Relaxed structures from a DFT study of Tl on Si's site at the intrinsic stacking fault on (111) in Si (Fd-3m)

They can include metastable forms, forms that only their symmetry keeps from distorting, and reference structures, such as a clean host or a free molecule. Many lattices were held, and may come from another functional. Learned potentials proposed many of the starting structures, and made any amorphous part.

A periodic cell with the fault and a point defect at one site (191 Si and 1 Tl atoms, charge -1), relaxed in r2SCAN:
192
Lattice="11.54 -6.6626 0 0 13.3252 0 0 0 25.1684" pbc="T T T"
Si 5.762 -3.327 2.323
Si 9.617 -3.332 2.331
Si 0 0 2.336
Si 3.847 0 2.331
Si 7.694 0 2.337
Si 1.924 3.331 2.33
Si 5.779 3.336 2.323
Si 9.617 3.331 2.33
Si 0.001 6.652 2.322
Si 3.847 6.662 2.337
Si 7.694 6.663 2.331
Si 1.924 9.993 2.331
Si 7.683 -4.436 3.1
Si 1.926 -1.112 3.12
Si 5.769 -1.11 3.121
Si 9.618 -1.113 3.121
Si 0.001 2.222 3.12
Si 3.858 2.227 3.099
Si 7.696 2.222 3.121
Si 1.924 5.55 3.121
Si 5.772 5.553 3.121
Si 9.616 5.551 3.12
Si 0.001 8.871 3.099
Si 3.846 8.884 3.121
Si 7.678 -4.433 5.446
Si 3.863 2.229 5.446
Si 0.001 8.866 5.445
Si 1.923 -1.11 5.473
Si 5.768 -1.109 5.478
Si 9.617 -1.114 5.478
Si 0 2.22 5.473
Si 7.697 2.222 5.478
Si 1.924 5.549 5.477
Si 5.773 5.553 5.478
Si 9.618 5.553 5.473
Si 3.845 8.885 5.478
Si 9.592 -5.538 6.229
Si 1.949 1.125 6.228
Si 0 11.075 6.229
Si 3.844 -2.219 6.267
Si 7.691 -2.222 6.259
Si 5.771 1.114 6.259
Si 9.62 1.108 6.259
Si 0.001 4.438 6.267
Si 3.851 4.44 6.259
Si 7.697 4.443 6.267
Si 1.921 7.771 6.259
Si 5.77 7.776 6.259
Si 9.605 -5.545 8.567
Si 3.842 -2.219 8.624
Si 7.696 -2.226 8.616
Si 1.935 1.117 8.566
Si 5.765 1.109 8.615
Si 9.619 1.114 8.615
Si 0 4.436 8.624
Si 3.845 4.437 8.615
Si 7.698 4.444 8.624
Si 1.921 7.777 8.615
Si 5.775 7.772 8.616
Si 0 11.09 8.567
Si 0 0 9.208
Si 5.768 -3.331 9.407
Si 9.615 -3.34 9.411
Si 3.84 0.006 9.41
Si 7.694 0 9.398
Si 1.926 3.322 9.41
Si 5.773 3.332 9.407
Si 9.626 3.333 9.41
Si 0 6.66 9.407
Si 3.847 6.662 9.398
Si 7.701 6.668 9.411
Si 1.915 9.997 9.41
Tl -0.001 0 11.743
Si 5.759 -3.326 11.783
Si 9.579 -3.305 11.788
Si 3.889 0.02 11.788
Si 7.693 0 11.77
Si 5.783 3.338 11.782
Si 9.613 3.284 11.788
Si 1.962 3.358 11.788
Si 0 6.65 11.782
Si 3.846 6.662 11.77
Si 7.651 6.683 11.789
Si 1.928 9.948 11.788
Si 9.476 -5.471 12.622
Si 3.833 -2.213 12.565
Si 7.669 -2.194 12.561
Si 5.805 1.117 12.561
Si 9.605 1.076 12.561
Si 2.062 1.191 12.622
Si 0.001 4.425 12.564
Si 3.871 4.468 12.561
Si 7.708 4.45 12.565
Si 1.934 7.739 12.561
Si 5.734 7.779 12.562
Si 0 10.943 12.622
Si 3.841 -2.218 14.94
Si 7.69 -2.218 14.936
Si 5.775 1.111 14.936
Si 9.616 1.105 14.936
Si 0 4.435 14.94
Si 3.851 4.445 14.936
Si 7.699 4.445 14.94
Si 1.925 7.768 14.936
Si 5.765 7.774 14.936
Si 9.59 -5.537 14.961
Si 1.948 1.125 14.962
Si 0 11.074 14.962
Si 5.766 -3.329 15.725
Si 9.611 -3.323 15.743
Si -0.001 0 15.696
Si 3.856 0.001 15.742
Si 7.694 0 15.73
Si 1.929 3.339 15.742
Si 5.774 3.332 15.725
Si 9.613 3.322 15.742
Si 0.001 6.658 15.725
Si 3.847 6.662 15.73
Si 7.684 6.663 15.743
Si 1.927 9.985 15.742
Si 5.771 -3.332 18.081
Si 9.616 -3.323 18.091
Si 0 0 18.053
Si 3.855 -0.005 18.09
Si 7.693 -0.001 18.084
Si 1.924 3.34 18.09
Si 5.77 3.33 18.081
Si 9.61 3.326 18.09
Si 0 6.663 18.081
Si 3.847 6.662 18.084
Si 7.686 6.658 18.091
Si 1.931 9.989 18.091
Si 7.694 -4.442 18.868
Si 1.92 -1.109 18.859
Si 5.775 -1.114 18.874
Si 9.617 -1.105 18.874
Si 0 2.217 18.859
Si 3.847 2.22 18.867
Si 7.689 2.218 18.873
Si 5.766 5.549 18.874
Si 1.923 5.557 18.873
Si 9.62 5.554 18.859
Si 0 8.883 18.867
Si 3.852 8.88 18.874
Si 7.694 -4.442 21.222
Si 1.922 -1.11 21.214
Si 5.773 -1.113 21.226
Si 9.617 -1.108 21.226
Si 0.001 2.218 21.214
Si 3.848 2.221 21.222
Si 7.691 2.219 21.225
Si 1.924 5.555 21.225
Si 5.768 5.55 21.226
Si 9.62 5.553 21.214
Si 0.001 8.883 21.222
Si 3.85 8.881 21.226
Si 9.619 -5.553 22.005
Si 3.845 -2.22 22.002
Si 7.696 -2.222 22.011
Si 1.923 1.109 22.005
Si 5.769 1.109 22.01
Si 9.617 1.112 22.01
Si 0.001 4.439 22.001
Si 3.846 4.441 22.01
Si 7.697 4.443 22.001
Si 1.925 7.774 22.01
Si 5.772 7.771 22.011
Si 0.001 11.105 22.005
Si 9.618 -5.553 24.36
Si 3.844 -2.219 24.354
Si 7.694 -2.221 24.364
Si 1.924 1.11 24.36
Si 5.771 1.11 24.363
Si 9.617 1.11 24.363
Si 0.001 4.437 24.353
Si 3.847 4.441 24.363
Si 7.697 4.443 24.354
Si 1.924 7.773 24.363
Si 5.771 7.772 24.364
Si 0.001 11.105 24.36
Si 5.766 -3.329 25.14
Si 9.619 -3.332 25.146
Si 0.001 0 25.149
Si 3.847 -0.001 25.146
Si 1.923 3.331 25.145
Si 5.776 3.334 25.14
Si 9.617 3.332 25.145
Si 0.001 6.656 25.139
Si 7.695 6.662 25.146
Si 1.924 9.994 25.146
Si 7.694 0 25.15
Si 3.848 6.662 25.15

A periodic cell with the fault and a point defect at one site (191 Si and 1 Tl atoms, charge -1), relaxed in r2SCAN:
192
Lattice="11.54 -6.6626 0 0 13.3252 0 0 0 25.1684" pbc="T T T"
Si 5.758 -3.324 2.318
Si 9.617 -3.334 2.333
Si 0 0 2.341
Si 3.845 0.001 2.333
Si 7.694 0 2.335
Si 1.924 3.329 2.333
Si 5.783 3.338 2.317
Si 9.619 3.332 2.333
Si 0 6.648 2.317
Si 3.847 6.662 2.336
Si 7.696 6.664 2.333
Si 1.921 9.995 2.333
Si 7.677 -4.432 3.094
Si 1.924 -1.11 3.13
Si 5.767 -1.108 3.119
Si 9.617 -1.114 3.119
Si 0.001 2.221 3.13
Si 3.864 2.231 3.093
Si 7.697 2.222 3.119
Si 1.924 5.548 3.119
Si 5.773 5.554 3.119
Si 9.617 5.552 3.13
Si 0 8.864 3.094
Si 3.844 8.885 3.119
Si 7.677 -4.432 5.438
Si 3.863 2.23 5.438
Si 0 8.864 5.438
Si 1.92 -1.109 5.487
Si 5.768 -1.108 5.475
Si 9.615 -1.114 5.475
Si 0 2.217 5.487
Si 7.697 2.221 5.475
Si 1.925 5.549 5.475
Si 5.772 5.555 5.475
Si 9.62 5.554 5.487
Si 3.843 8.883 5.475
Si 9.582 -5.533 6.236
Si 1.957 1.13 6.236
Si 0 11.065 6.236
Si 3.846 -2.22 6.263
Si 7.689 -2.222 6.257
Si 5.772 1.115 6.257
Si 9.62 1.106 6.256
Si 0.001 4.44 6.263
Si 3.852 4.441 6.257
Si 7.695 4.442 6.263
Si 1.921 7.769 6.257
Si 5.768 7.777 6.257
Si 9.475 -5.471 8.559
Si 3.833 -2.213 8.619
Si 7.669 -2.198 8.615
Si 5.802 1.119 8.615
Si 9.608 1.078 8.615
Si 2.065 1.192 8.559
Si 0 4.426 8.619
Si 7.706 4.449 8.619
Si 3.871 4.465 8.615
Si 1.931 7.741 8.615
Si 5.737 7.782 8.615
Si 0 10.941 8.559
Si 5.759 -3.325 9.397
Si 9.579 -3.304 9.392
Tl 0 0 9.396
Si 3.89 0.019 9.392
Si 7.693 0 9.396
Si 5.781 3.337 9.397
Si 9.611 3.284 9.392
Si 1.962 3.359 9.391
Si 0 6.65 9.396
Si 3.847 6.662 9.396
Si 7.65 6.682 9.391
Si 1.928 9.947 9.392
Si 5.768 -3.331 11.772
Si 9.616 -3.341 11.769
Si 3.839 0.006 11.769
Si 7.694 0 11.77
Si 1.925 3.322 11.769
Si 5.772 3.332 11.772
Si 9.626 3.335 11.769
Si 0 6.66 11.772
Si 3.847 6.663 11.77
Si 7.701 6.668 11.769
Si 1.915 9.998 11.769
Si 0 0 11.935
Si 9.61 -5.549 12.609
Si 3.843 -2.219 12.56
Si 7.697 -2.223 12.562
Si 1.93 1.115 12.61
Si 5.767 1.108 12.562
Si 9.617 1.114 12.562
Si 0 4.437 12.559
Si 3.844 4.44 12.562
Si 7.698 4.444 12.56
Si 1.924 7.777 12.562
Si 5.773 7.771 12.562
Si 0 11.096 12.609
Si 3.843 -2.219 14.935
Si 7.692 -2.22 14.936
Si 5.772 1.111 14.936
Si 9.618 1.108 14.936
Si 0.001 4.437 14.935
Si 3.849 4.443 14.936
Si 7.698 4.444 14.935
Si 1.924 7.771 14.936
Si 5.769 7.774 14.936
Si 9.598 -5.542 14.968
Si 1.942 1.121 14.968
Si 0 11.083 14.968
Si 5.768 -3.33 15.725
Si 9.614 -3.323 15.741
Si 0.001 0 15.722
Si 3.856 -0.002 15.741
Si 7.694 0 15.725
Si 1.927 3.34 15.741
Si 5.774 3.333 15.725
Si 9.611 3.324 15.741
Si 0.001 6.659 15.725
Si 3.847 6.663 15.725
Si 7.685 6.661 15.741
Si 1.93 9.987 15.741
Si 5.771 -3.332 18.08
Si 9.617 -3.325 18.09
Si 0 0 18.074
Si 3.853 -0.004 18.09
Si 7.694 0 18.08
Si 1.924 3.338 18.09
Si 5.77 3.331 18.08
Si 9.611 3.328 18.09
Si 0.001 6.663 18.08
Si 3.847 6.662 18.08
Si 7.688 6.659 18.09
Si 1.93 9.991 18.09
Si 7.694 -4.442 18.868
Si 1.923 -1.11 18.865
Si 5.775 -1.113 18.871
Si 9.617 -1.106 18.871
Si 0.001 2.219 18.865
Si 3.847 2.221 18.867
Si 7.69 2.218 18.871
Si 5.766 5.55 18.871
Si 1.924 5.557 18.871
Si 9.618 5.553 18.866
Si 0.001 8.883 18.868
Si 3.851 8.881 18.871
Si 7.694 -4.442 21.223
Si 1.922 -1.11 21.218
Si 5.773 -1.112 21.224
Si 9.617 -1.107 21.224
Si 0.001 2.219 21.218
Si 3.847 2.221 21.222
Si 7.691 2.219 21.224
Si 1.924 5.555 21.224
Si 5.768 5.551 21.224
Si 9.619 5.553 21.218
Si 0.001 8.884 21.222
Si 3.85 8.882 21.224
Si 9.618 -5.553 22.008
Si 3.846 -2.22 22.001
Si 7.696 -2.221 22.01
Si 1.923 1.11 22.008
Si 5.769 1.109 22.01
Si 9.617 1.112 22.01
Si 0.001 4.44 22.001
Si 3.845 4.441 22.01
Si 7.696 4.443 22.001
Si 1.925 7.775 22.01
Si 5.772 7.772 22.01
Si 0.001 11.105 22.008
Si 9.618 -5.553 24.363
Si 3.843 -2.219 24.352
Si 7.694 -2.221 24.363
Si 1.923 1.11 24.362
Si 5.77 1.11 24.363
Si 9.617 1.111 24.363
Si 0.001 4.436 24.352
Si 3.847 4.441 24.363
Si 7.698 4.444 24.352
Si 1.924 7.774 24.363
Si 5.771 7.773 24.364
Si 0 11.105 24.362
Si 5.764 -3.327 25.137
Si 9.619 -3.332 25.147
Si 3.846 -0.001 25.147
Si 7.694 0 25.149
Si 1.922 3.331 25.147
Si 5.778 3.335 25.136
Si 9.617 3.333 25.147
Si 0.001 6.654 25.136
Si 3.847 6.663 25.149
Si 7.695 6.661 25.147
Si 1.924 9.996 25.147
Si 0.001 0 25.153

A periodic cell with the fault and a point defect at one site (191 Si and 1 Tl atoms, charge -1), relaxed in r2SCAN:
192
Lattice="11.54 -6.6626 0 0 13.3252 0 0 0 25.1684" pbc="T T T"
Si 5.768 -3.331 2.336
Si 9.601 -3.322 2.304
Si 0 0 2.333
Si 3.846 0 2.333
Si 7.692 0.001 2.336
Si 1.923 3.331 2.333
Si 5.785 3.34 2.304
Si 9.618 3.332 2.336
Si 0 6.661 2.336
Si 3.847 6.661 2.336
Si 7.694 6.664 2.336
Si 1.923 9.977 2.304
Si 7.694 -4.439 3.118
Si 11.515 -4.427 3.088
Si 5.769 -1.11 3.123
Si 9.615 -1.112 3.118
Si 3.872 2.236 3.088
Si 7.693 2.224 3.118
Si 1.924 5.551 3.123
Si 5.772 5.551 3.118
Si 9.618 5.553 3.123
Si 0.003 8.883 3.118
Si 3.845 8.883 3.118
Si 1.923 12.186 3.088
Si 11.527 -4.434 5.429
Si 3.86 2.228 5.429
Si 1.923 12.2 5.429
Si 7.7 -4.445 5.477
Si 5.772 -1.112 5.481
Si 9.623 -1.115 5.477
Si 7.686 2.218 5.477
Si 5.764 5.548 5.477
Si 1.923 5.555 5.481
Si 9.614 5.551 5.48
Si 0.001 8.891 5.477
Si 3.846 8.891 5.477
Si 1.923 1.11 6.067
Si 9.624 -5.554 6.267
Si 3.845 -2.213 6.267
Si 7.698 -2.223 6.264
Si 5.763 1.109 6.267
Si 9.617 1.111 6.254
Si 0.006 4.436 6.267
Si 3.842 4.436 6.267
Si 7.689 4.439 6.264
Si 1.923 7.778 6.264
Si 5.77 7.773 6.254
Si 0.002 11.112 6.267
Si 7.703 -2.227 8.621
Si 11.534 -2.179 8.627
Tl 1.923 1.11 8.591
Si 5.81 1.094 8.628
Si 9.617 1.11 8.609
Si 7.682 4.435 8.621
Si 11.506 4.415 8.628
Si 3.852 4.484 8.628
Si 1.924 7.785 8.621
Si 5.77 7.773 8.609
Si 9.577 7.757 8.628
Si 3.88 11.078 8.628
Si 9.628 -3.338 9.403
Si 7.727 -0.005 9.396
Si 11.529 0.031 9.396
Si 5.758 3.324 9.404
Si 9.595 3.306 9.396
Si 3.859 6.694 9.396
Si 7.661 6.656 9.396
Si 1.923 10.007 9.404
Si 5.791 9.969 9.396
Si 3.985 -0.08 9.461
Si 1.923 3.491 9.46
Si 11.402 6.583 9.461
Si 5.774 -3.334 11.771
Si 9.623 -3.334 11.779
Si 3.873 -0.015 11.8
Si 7.698 -0.001 11.771
Si 5.764 3.328 11.779
Si 9.614 3.329 11.771
Si 1.923 3.362 11.8
Si 11.514 6.647 11.8
Si -0.001 6.667 11.771
Si 3.848 6.667 11.772
Si 7.689 6.661 11.771
Si 1.924 10.001 11.779
Si 1.923 1.11 12.536
Si 7.697 -2.223 12.565
Si 11.536 -2.211 12.584
Si 5.78 1.109 12.584
Si 9.617 1.111 12.567
Si 7.69 4.44 12.565
Si 11.534 4.433 12.584
Si 3.851 4.451 12.584
Si 1.923 7.777 12.565
Si 5.77 7.773 12.567
Si 9.606 7.773 12.584
Si 3.853 11.095 12.584
Si 9.61 -5.549 14.95
Si 7.694 -2.221 14.938
Si 11.534 -2.216 14.95
Si 1.924 1.111 14.913
Si 5.778 1.114 14.95
Si 9.617 1.111 14.939
Si 3.853 4.447 14.95
Si 7.693 4.442 14.938
Si 1.924 7.773 14.938
Si 5.77 7.773 14.939
Si -0.001 11.097 14.95
Si 3.848 11.096 14.95
Si 5.774 -3.333 15.733
Si 9.614 -3.329 15.738
Si 0.003 0.002 15.72
Si 3.845 0.002 15.72
Si 7.698 -0.001 15.733
Si 1.924 3.328 15.72
Si 5.773 3.333 15.738
Si 9.614 3.33 15.733
Si 0 6.667 15.733
Si 3.848 6.667 15.733
Si 7.69 6.661 15.733
Si 1.924 9.991 15.738
Si 5.773 -3.332 18.084
Si 9.616 -3.33 18.088
Si 0.003 0.001 18.073
Si 3.845 0.001 18.073
Si 7.696 -0.001 18.084
Si 1.924 3.329 18.073
Si 5.772 3.332 18.088
Si 9.615 3.33 18.084
Si 0 6.666 18.084
Si 3.847 6.665 18.084
Si 7.691 6.662 18.084
Si 1.924 9.993 18.088
Si 7.694 -4.443 18.871
Si 1.924 -1.109 18.865
Si 5.768 -1.109 18.86
Si 9.619 -1.109 18.871
Si 0.002 2.221 18.865
Si 3.846 2.22 18.865
Si 7.694 2.22 18.871
Si 1.924 5.55 18.86
Si 5.769 5.553 18.871
Si 9.62 5.554 18.86
Si -0.001 8.885 18.871
Si 3.849 8.884 18.871
Si 7.693 -4.442 21.223
Si 1.924 -1.109 21.22
Si 5.767 -1.108 21.213
Si 9.617 -1.109 21.223
Si 0.001 2.221 21.22
Si 3.846 2.221 21.22
Si 7.695 2.221 21.223
Si 1.924 5.549 21.213
Si 5.77 5.554 21.223
Si 9.62 5.555 21.213
Si -0.001 8.883 21.223
Si 3.848 8.883 21.223
Si 9.618 -5.552 22.005
Si 3.848 -2.22 22.005
Si 7.689 -2.217 21.999
Si 1.924 1.111 22.009
Si 5.77 1.11 22.005
Si 9.617 1.111 22.011
Si 0.001 4.442 22.005
Si 3.846 4.442 22.005
Si 7.699 4.445 21.999
Si 1.924 7.767 21.999
Si 5.771 7.774 22.011
Si 0 11.106 22.005
Si 7.685 -2.215 24.35
Si 7.702 4.447 24.35
Si 1.924 7.764 24.35
Si 9.617 -5.552 24.358
Si 3.847 -2.221 24.358
Si 1.923 1.111 24.364
Si 5.77 1.111 24.358
Si 9.617 1.111 24.365
Si 0 4.442 24.358
Si 3.847 4.442 24.358
Si 5.77 7.773 24.365
Si 0 11.104 24.358
Si 11.539 -6.663 25.147
Si 5.769 -3.33 25.148
Si 9.606 -3.325 25.126
Si 3.849 0 25.148
Si 7.692 0.001 25.148
Si 1.924 3.334 25.147
Si 5.781 3.338 25.126
Si 9.618 3.333 25.148
Si 0.001 6.661 25.148
Si 3.847 6.661 25.148
Si 7.695 6.664 25.148
Si 1.924 9.982 25.126

A periodic cell with the fault and a point defect at one site (191 Si and 1 Tl atoms, charge -1), relaxed in r2SCAN:
192
Lattice="11.54 -6.6626 0 0 13.3252 0 0 0 25.1684" pbc="T T T"
Si 9.599 -3.321 2.295
Si 0.003 0.002 2.345
Si 3.843 0.002 2.345
Si 7.691 0.004 2.335
Si 11.538 -0.003 2.335
Si 1.923 3.328 2.344
Si 5.788 3.342 2.295
Si 9.621 3.332 2.335
Si 3.848 6.66 2.335
Si 7.695 6.666 2.335
Si 1.923 9.974 2.295
Si 5.766 9.995 2.335
Si 7.691 -4.436 3.117
Si 11.505 -4.421 3.092
Si 5.769 -1.109 3.122
Si 9.612 -1.111 3.117
Si 3.883 2.242 3.092
Si 7.695 2.226 3.117
Si 1.923 5.551 3.122
Si 5.775 5.552 3.117
Si 9.618 5.553 3.122
Si 0.004 8.88 3.117
Si 3.844 8.88 3.117
Si 1.923 12.174 3.092
Si 11.398 -4.36 5.415
Si 3.989 2.303 5.415
Si 1.924 12.051 5.415
Si 5.759 -1.103 5.479
Si 9.595 -1.088 5.478
Si 7.724 2.23 5.478
Si 11.532 2.191 5.477
Si 1.923 5.539 5.479
Si 5.792 5.575 5.478
Si 9.628 5.559 5.479
Si 3.855 8.854 5.478
Si 7.663 8.892 5.477
Si 11.505 -2.194 6.248
Tl 1.924 1.111 6.239
Si 5.811 1.128 6.248
Si 11.534 4.399 6.248
Si 3.882 4.469 6.248
Si 9.576 7.79 6.248
Si 3.853 11.061 6.248
Si 7.683 -2.215 6.255
Si 9.617 1.111 6.254
Si 7.704 4.448 6.255
Si 1.923 7.762 6.255
Si 5.771 7.773 6.254
Si 9.625 -5.55 8.609
Si 3.841 -2.214 8.609
Si 7.69 -2.219 8.612
Si 5.762 1.113 8.609
Si 9.617 1.111 8.61
Si 0.002 4.434 8.609
Si 3.844 4.434 8.609
Si 7.697 4.444 8.612
Si 1.923 7.769 8.612
Si 5.77 7.773 8.61
Si 0.006 11.111 8.609
Si 1.923 1.111 8.765
Si 5.763 -3.329 9.398
Si 9.615 -3.33 9.401
Si 3.853 -0.003 9.443
Si 7.688 0.005 9.398
Si 11.538 -0.007 9.397
Si 1.923 3.339 9.442
Si 5.772 3.333 9.401
Si 9.624 3.334 9.398
Si 3.848 6.656 9.398
Si 7.699 6.668 9.398
Si 11.534 6.659 9.442
Si 1.923 9.993 9.401
Si 5.771 -3.331 11.772
Si 9.619 -3.332 11.776
Si 3.866 -0.01 11.802
Si 7.694 0 11.772
Si 5.768 3.33 11.776
Si 9.616 3.332 11.772
Si 1.924 3.353 11.802
Si 0.001 6.664 11.772
Si 3.847 6.664 11.772
Si 7.693 6.663 11.772
Si 11.521 6.653 11.802
Si 1.924 9.997 11.776
Si 7.695 -2.221 12.566
Si 11.534 -2.213 12.582
Si 1.923 1.111 12.56
Si 5.779 1.113 12.582
Si 9.617 1.111 12.564
Si 3.853 4.449 12.582
Si 7.692 4.441 12.566
Si 11.537 4.434 12.582
Si 1.924 7.775 12.566
Si 5.77 7.773 12.564
Si 9.608 7.776 12.582
Si 3.85 11.096 12.582
Si 9.612 -5.549 14.949
Si 7.693 -2.22 14.939
Si 11.535 -2.217 14.949
Si 1.924 1.111 14.931
Si 5.775 1.114 14.949
Si 9.617 1.111 14.936
Si 3.852 4.445 14.948
Si 7.694 4.442 14.938
Si 1.924 7.773 14.939
Si 5.77 7.774 14.936
Si 0 11.1 14.949
Si 3.847 11.099 14.949
Si 5.773 -3.333 15.731
Si 9.614 -3.329 15.737
Si 0.001 0.002 15.726
Si 3.846 0.001 15.726
Si 7.697 0 15.731
Si 1.924 3.331 15.726
Si 5.773 3.333 15.737
Si 9.615 3.33 15.731
Si 0 6.666 15.731
Si 3.848 6.666 15.731
Si 7.691 6.662 15.731
Si 1.924 9.992 15.737
Si 5.772 -3.332 18.083
Si 9.616 -3.33 18.088
Si 0.002 0.001 18.078
Si 3.845 0.001 18.078
Si 7.695 -0.001 18.082
Si 1.923 3.33 18.078
Si 5.771 3.332 18.088
Si 9.615 3.33 18.083
Si 0 6.665 18.083
Si 3.847 6.665 18.083
Si 7.691 6.662 18.083
Si 1.923 9.993 18.088
Si 7.693 -4.443 18.87
Si 1.924 -1.109 18.868
Si 5.768 -1.109 18.86
Si 9.618 -1.109 18.87
Si 0.001 2.221 18.867
Si 3.846 2.221 18.868
Si 7.694 2.22 18.87
Si 11.539 2.222 18.87
Si 1.924 5.55 18.86
Si 5.769 5.554 18.87
Si 9.619 5.554 18.86
Si 3.848 8.884 18.87
Si 7.693 -4.442 21.223
Si 1.923 -1.109 21.222
Si 5.765 -1.107 21.211
Si 9.616 -1.109 21.223
Si 0.001 2.22 21.222
Si 3.846 2.221 21.222
Si 7.694 2.221 21.223
Si 1.923 5.547 21.211
Si 5.77 5.553 21.223
Si 9.622 5.555 21.211
Si -0.001 8.883 21.223
Si 3.847 8.883 21.223
Si 9.618 -5.553 22.006
Si 3.847 -2.219 22.006
Si 7.686 -2.216 21.996
Si 1.924 1.111 22.012
Si 5.769 1.11 22.006
Si 9.617 1.111 22.011
Si 0.001 4.442 22.006
Si 3.846 4.442 22.006
Si 7.701 4.447 21.996
Si 1.923 7.764 21.996
Si 5.77 7.773 22.011
Si 0 11.106 22.006
Si 7.68 -2.213 24.345
Si 7.707 4.45 24.345
Si 1.923 7.758 24.345
Si 9.619 -5.551 24.36
Si 3.844 -2.22 24.36
Si 1.923 1.111 24.369
Si 5.768 1.112 24.36
Si 9.617 1.111 24.365
Si 0 4.439 24.36
Si 3.847 4.44 24.36
Si 5.77 7.773 24.365
Si 0.002 11.105 24.36
Si 5.766 -3.329 25.147
Si 9.599 -3.321 25.12
Si 7.69 0.003 25.147
Si 5.788 3.342 25.119
Si 9.621 3.333 25.147
Si 0 6.659 25.147
Si 3.847 6.659 25.147
Si 7.697 6.666 25.147
Si 1.924 9.973 25.12
Si 0 0 25.156
Si 3.847 0 25.156
Si 1.924 3.332 25.156
